Relaxed crystal structures

Ca2CuO2Cl2 (I4/mmm), relaxed in r2SCAN:
{"group": "I4/mmm", "cell": {"a": 3.844, "c": 15.272}, "sites": [["Cu", "2a", 0, 0, 0], ["O", "4c", 0, 0.5, 0], ["Ca", "4e", 0, 0, 0.3977], ["Cl", "4e", 0, 0, 0.1805]]}

La2CuNiO5 (C2/c), relaxed in r2SCAN:
{"group": "C2/c", "cell": {"a": 7.921, "b": 7.921, "c": 7.392, "beta": 94.64}, "sites": [["Ni", "4a", 0, 0, 0], ["Cu", "4b", 0, 0.5, 0], ["La", "8f", 0.2512, 0.2384, 0.2502], ["O", "4e", 0, 0.0645, 0.25], ["O", "8f", 0.2629, -0.0328, 0.0246], ["O", "8f", 1.0301, 0.2621, 0.9569]]}

La2CuNiO5 (C2/m), relaxed in r2SCAN:
{"group": "C2/m", "cell": {"a": 7.433, "b": 7.896, "c": 7.925, "beta": 92.98}, "sites": [["La", "4i", 0.0017, 0, 0.2676], ["La", "4i", 0.4972, 0, 0.7319], ["Cu", "4e", 0.25, 0.25, 0], ["Ni", "4f", 0.25, 0.25, 0.5], ["O", "4h", 0, 0.3097, 0.5], ["O", "4i", 0.1988, 0, 0.5235], ["O", "4i", 0.2632, 0, 0.9662], ["O", "8j", 0.2324, 0.2218, 0.2349]]}

Cu2Mn2OTe2 (I4/mmm), relaxed in r2SCAN:
{"group": "I4/mmm", "cell": {"a": 4.136, "c": 15.003}, "sites": [["Mn", "4c", 0, 0.5, 0], ["O", "2a", 0, 0, 0], ["Te", "4e", 0, 0, 0.3578], ["Cu", "4d", 0, 0.5, 0.25]]}

SrLaCuCrO5 (C2/m), relaxed in r2SCAN:
{"group": "C2/m", "cell": {"a": 7.521, "b": 7.814, "c": 7.783, "beta": 88.24}, "sites": [["La", "4i", 0.007, 0, 0.262], ["Sr", "4i", 0.4945, 0, 0.7347], ["Cu", "4e", 0.25, 0.25, 0], ["Cr", "4f", 0.25, 0.25, 0.5], ["O", "4h", 0, 0.2184, 0.5], ["O", "4i", 0.2689, 0, 0.5145], ["O", "4i", 0.2125, 0, 0.9791], ["O", "8j", 0.2553, 0.2296, 0.2406]]}

Ac2CuNiO5 (Cmmm), relaxed in r2SCAN:
{"group": "Cmmm", "cell": {"a": 7.567, "b": 8.009, "c": 8.045}, "sites": [["Cu", "4e", 0.25, 0.25, 0], ["Ni", "4f", 0.25, 0.25, 0.5], ["Ac", "4k", 0, 0, 0.2666], ["Ac", "4l", 0, 0.5, 0.2681], ["O", "4g", 0.2536, 0, 0], ["O", "4h", 0.2143, 0, 0.5], ["O", "4j", 0, 0.29, 0.5], ["O", "8m", 0.25, 0.25, 0.2346]]}

La2CuSnO6 (P21/c), relaxed in r2SCAN:
{"group": "P2_1/c", "cell": {"a": 8.531, "b": 5.515, "c": 5.582, "beta": 90.5}, "sites": [["Cu", "2c", 0, 0, 0.5], ["Sn", "2d", 0.5, 0, 0.5], ["La", "4e", 0.2202, 0.9869, 0.0384], ["O", "4e", 0.2727, 0.1043, 0.4659], ["O", "4e", 0.0306, 0.7191, 0.282], ["O", "4e", 0.4261, 0.7102, 0.2856]]}

La2CuZrO6 (P21/c), relaxed in r2SCAN:
{"group": "P2_1/c", "cell": {"a": 8.586, "b": 5.535, "c": 5.649, "beta": 90.01}, "sites": [["Cu", "2c", 0, 0, 0.5], ["Zr", "2d", 0.5, 0, 0.5], ["La", "4e", 0.2181, 0.986, 0.0447], ["O", "4e", 0.2715, 0.1135, 0.4584], ["O", "4e", 0.0333, 0.717, 0.2857], ["O", "4e", 0.4251, 0.7062, 0.2909]]}

Ac2CuTcO6 (P21/c), relaxed in r2SCAN:
{"group": "P2_1/c", "cell": {"a": 8.518, "b": 5.576, "c": 5.5, "beta": 90.94}, "sites": [["Cu", "2c", 0, 0, 0.5], ["Tc", "2d", 0.5, 0, 0.5], ["Ac", "4e", 0.2262, 0.9959, 0.0075], ["O", "4e", 0.2687, 0.0628, 0.49], ["O", "4e", 0.0192, 0.7515, 0.2487], ["O", "4e", 0.4584, 0.7149, 0.2848]]}
